Relaxed structures from a DFT study of these cases:
- solid Ti(C8H14NO2)2(OiPr)2 (C8H14NO2 has SMILES CCN(CC)C(=O)C=C(C)[O-]); molecular crystal, 4 formula units per primitive cell, hypothetical packing copied from the Zr analogue
- gaseous Ti(C8H14NO2)2(OiPr)2 (C8H14NO2 has SMILES CCN(CC)C(=O)C=C(C)[O-]); 4 formula units per primitive cell, hypothetical packing copied from the Zr analogue

They can include metastable forms, forms that only their symmetry keeps from distorting, and reference structures, such as a clean host or a free molecule. Many lattices were held, and may come from another functional.

The crystal (TiC22H42N2O6), relaxed in rev-vdW-DF2 with the lattice free:
{"group": "P2_1/c", "cell": {"a": 9.152, "b": 15.765, "c": 17.464, "beta": 91.96}, "sites": [["C", "4e", 0.0358, 0.1713, 0.9124], ["C", "4e", 0.0841, 0.0363, 0.5898], ["C", "4e", 0.0845, 0.68, 0.2943], ["C", "4e", 0.094, 0.1137, 0.7167], ["C", "4e", 0.1, 0.1728, 0.4117], ["C", "4e", 0.1005, 0.6726, 0.3814], ["C", "4e", 0.1592, 0.2367, 0.9124], ["C", "4e", 0.1654, 0.1012, 0.6398], ["C", "4e", 0.1949, 0.0182, 0.1911], ["C", "4e", 0.2729, 0.1018, 0.1833], ["C", "4e", 0.2758, 0.526, 0.4887], ["C", "4e", 0.2952, 0.5648, 0.4097], ["C", "4e", 0.3186, 0.6966, 0.9116], ["C", "4e", 0.3338, 0.6358, 0.127], ["C", "4e", 0.3538, 0.7152, 0.4194], ["C", "4e", 0.3622, 0.1313, 0.2429], ["C", "4e", 0.3785, 0.5416, 0.9152], ["C", "4e", 0.4215, 0.6335, 0.9248], ["C", "4e", 0.4247, 0.6735, 0.6981], ["C", "4e", 0.4268, 0.2144, 0.2429], ["C", "4e", 0.4676, 0.6933, 0.1248], ["C", "4e", 0.4717, 0.1052, 0.83], ["H", "4e", 0.0226, 0.6303, 0.7918], ["H", "4e", 0.0265, 0.5599, 0.9257], ["H", "4e", 0.0294, 0.1624, 0.4607], ["H", "4e", 0.0301, 0.1929, 0.2229], ["H", "4e", 0.0312, 0.6211, 0.4025], ["H", "4e", 0.0321, 0.6811, 0.5374], ["H", "4e", 0.0343, 0.6776, 0.6399], ["H", "4e", 0.0365, 0.1608, 0.3581], ["H", "4e", 0.0612, 0.7306, 0.4089], ["H", "4e", 0.0735, 0.5246, 0.12], ["H", "4e", 0.076, 0.0294, 0.1906], ["H", "4e", 0.0802, 0.1064, 0.9147], ["H", "4e", 0.1014, 0.0551, 0.7511], ["H", "4e", 0.1191, 0.621, 0.2662], ["H", "4e", 0.1418, 0.0252, 0.5365], ["H", "4e", 0.149, 0.1651, 0.749], ["H", "4e", 0.153, 0.7319, 0.2733], ["H", "4e", 0.1613, 0.5309, 0.5059], ["H", "4e", 0.1902, 0.1266, 0.4158], ["H", "4e", 0.2077, 0.6775, 0.8951], ["H", "4e", 0.2159, 0.523, 0.6418], ["H", "4e", 0.2238, 0.2269, 0.8605], ["H", "4e", 0.2267, 0.5149, 0.7445], ["H", "4e", 0.2283, 0.5308, 0.3657], ["H", "4e", 0.2339, 0.6731, 0.1354], ["H", "4e", 0.2649, 0.5344, 0.8937], ["H", "4e", 0.2796, 0.0793, 0.6505], ["H", "4e", 0.306, 0.0417, 0.9897], ["H", "4e", 0.3191, 0.601, 0.0727], ["H", "4e", 0.3238, 0.6757, 0.6616], ["H", "4e", 0.345, 0.5894, 0.1741], ["H", "4e", 0.3459, 0.5596, 0.5313], ["H", "4e", 0.3733, 0.1022, 0.792], ["H", "4e", 0.3778, 0.0904, 0.2926], ["H", "4e", 0.392, 0.5065, 0.9697], ["H", "4e", 0.3937, 0.6606, 0.7573], ["H", "4e", 0.41, 0.5608, 0.3936], ["H", "4e", 0.4333, 0.1571, 0.3873], ["H", "4e", 0.4381, 0.1188, 0.8888], ["H", "4e", 0.4529, 0.5119, 0.8746], ["H", "4e", 0.4558, 0.7395, 0.0777], ["H", "4e", 0.4753, 0.5425, 0.6706], ["N", "4e", 0.2516, 0.6543, 0.4064], ["N", "4e", 0.4905, 0.7418, 0.1959], ["O", "4e", 0.1698, 0.1797, 0.6003], ["O", "4e", 0.2454, 0.1414, 0.1187], ["O", "4e", 0.2555, 0.2238, 0.9766], ["O", "4e", 0.4065, 0.2339, 0.6867], ["O", "4e", 0.4413, 0.1461, 0.5559], ["O", "4e", 0.484, 0.6901, 0.4396], ["Ti", "4e", 0.3194, 0.2486, 0.0739]]}

A free molecule (22 C, 42 H, 2 N, 6 O and 1 Ti atoms), relaxed in rev-vdW-DF2:
73
pbc="F F F"
H -0.41 -3.581 -0.514
H 2.819 1.318 1.582
H -3.399 -2.429 0.681
H -2.681 -3.877 -0.1
H -3.738 -2.76 -1.024
H 3.133 2.825 -1.468
H 3.666 3.006 0.237
H 2.403 4.076 -0.452
H 3.999 -0.682 -3.434
H 3.225 -2.26 -3.726
H 2.224 -0.784 -3.598
H 3.319 -3.6 0.626
H 1.591 -3.873 0.957
H 2.613 -5.218 0.376
H 2.986 -2.307 2.972
H 4.211 -1.197 3.64
H 3.644 -1 1.957
H -0.585 -0.315 4.876
H -1.809 -1.451 4.256
H -1.57 0.125 3.453
H -1.25 2.574 2.196
H -2.849 2.78 2.976
H -2.358 3.857 1.634
H -4.772 1.467 -0.043
H -4.468 3.196 0.291
H -4.989 2.109 1.613
H -0.259 3.783 -3.233
H -1.698 3.964 -2.196
H -1.767 4.469 -3.915
H -3.635 1.146 -3.801
H -3.826 2.872 -4.232
H -3.69 2.381 -2.513
H 3.882 -1.97 -1.283
H 2.851 -0.52 -1.197
H 2.918 -4.042 -1.826
H 1.21 -4.333 -1.515
H 1.922 -0.594 4.487
H 2.581 0.713 3.509
H 0.472 -2.188 3.51
H -0.511 -1.696 2.108
H -2.847 0.826 1.401
H -1.478 2.094 -4.629
O 0.526 -0.519 -1.487
O -0.302 0.299 0.941
O -2.075 -0.724 -0.859
O 0.666 2.128 -0.817
O -2.171 1.918 -0.201
O -1.218 1.362 -2.743
C -0.519 -2.526 -0.752
C 1.872 1.263 1.052
C 0.609 -1.767 -1.194
C 0.835 0.389 1.518
C -1.785 -1.968 -0.648
C 1.709 2.092 -0.048
N 1.839 -2.34 -1.337
N 1.026 -0.388 2.629
C -2.959 -2.825 -0.248
C 2.804 3.051 -0.441
C 3.114 -1.296 -3.206
C 2.421 -4.138 0.285
C 3.332 -1.263 2.979
C -1.057 -0.704 3.96
C -2.306 2.825 2.018
C -4.377 2.176 0.699
C -1.357 3.723 -3.215
C -3.339 2.171 -3.535
C 2.979 -1.492 -1.697
C 2.084 -3.768 -1.159
C 2.223 -0.326 3.461
C -0.024 -1.33 3.023
C -2.914 1.86 1.003
C -1.821 2.319 -3.598
Ti -0.893 0.895 -1.022

A free molecule (22 C, 42 H, 2 N, 6 O and 1 Ti atoms), relaxed in rev-vdW-DF2:
73
pbc="F F F"
H 2.862 0.362 1.92
H -0.687 -2.305 -2.495
H 2.505 3.531 0.693
H 3.387 2.624 1.967
H 1.996 3.679 2.381
H -3.396 -2.736 -0.457
H -2.827 -3.124 -2.115
H -4.052 -1.844 -1.838
H -1.107 -4.113 2.663
H 0.207 -3.51 3.703
H -1.052 -2.387 3.115
H 3.322 -3.209 0.453
H 3.755 -1.482 0.507
H 4.656 -2.662 1.501
H 2.452 -3.685 -3.38
H 1.54 -3.247 -1.907
H 3.177 -2.594 -2.171
H 1.326 2.142 -3.188
H 2.322 1.251 -4.372
H 3.101 2.333 -3.19
H -1.35 2.091 -3.163
H -1.147 3.788 -3.696
H -2.728 3.223 -3.075
H -1.33 5.182 -0.15
H -2.717 5.075 -1.269
H -1.135 5.67 -1.861
H -5.008 0.478 1.826
H -4.687 1.537 3.228
H -4.977 -0.212 3.477
H -1.199 0.186 3.838
H -2.658 -0.39 4.703
H -2.406 1.361 4.432
H 0.981 -3.834 1.298
H -0.27 -2.687 0.759
H 2.592 -3.099 2.866
H 3.03 -1.396 2.943
H 2.336 -1.302 -4.169
H 0.716 -1.95 -3.934
H 3.369 -0.05 -2.449
H 2.335 0.843 -1.305
H -0.13 3.416 -1.432
H -2.871 -0.736 2.226
O -0.322 -0.417 1.251
O 0.022 0.685 -1.172
O 0.236 2.218 1.076
O -2.409 -0.277 -0.501
O -1.847 2.636 -0.617
O -2.477 1.225 1.761
C 1.824 0.532 1.648
C -0.846 -1.405 -1.906
C 0.915 -0.569 1.553
C 0.169 -0.399 -1.84
C 1.421 1.844 1.444
C -2.072 -1.263 -1.271
N 1.33 -1.847 1.8
N 1.352 -0.547 -2.509
C 2.4 2.974 1.638
C -3.138 -2.315 -1.443
C -0.438 -3.258 2.846
C 3.661 -2.396 1.113
C 2.236 -2.87 -2.672
C 2.279 1.614 -3.333
C -1.636 3.133 -2.957
C -1.626 4.952 -1.184
C -4.516 0.533 2.808
C -2.275 0.36 3.992
C 0.389 -2.953 1.598
C 2.674 -2.181 2.261
C 1.636 -1.667 -3.401
C 2.399 0.463 -2.335
C -1.231 3.521 -1.537
C -3.019 0.275 2.661
Ti -1.325 1.183 0.35
